Relaxed crystal structures

CaNiO3 (Pnma), no spin, relaxed in r2SCAN+U:
{"group": "Pnma", "cell": {"a": 5.241, "b": 7.375, "c": 5.207}, "sites": [["Ca", "4c", 0.0489, 0.25, 0.99], ["Ni", "4b", 0, 0, 0.5], ["O", "4c", 0.4893, 0.25, 0.0776], ["O", "8d", 0.2933, 0.0391, 0.7049]]}

CaNiO3 (Pnma), relaxed in r2SCAN:
{"group": "Pnma", "cell": {"a": 4.846, "b": 5.219, "c": 8.693}, "sites": [["Ca", "4c", 0.7524, 0.25, 0.5842], ["Ni", "4c", 0.1225, 0.25, 0.2504], ["O", "4c", 0.3783, 0.25, 0.4123], ["O", "8d", 0.377, 0.4838, 0.1694]]}
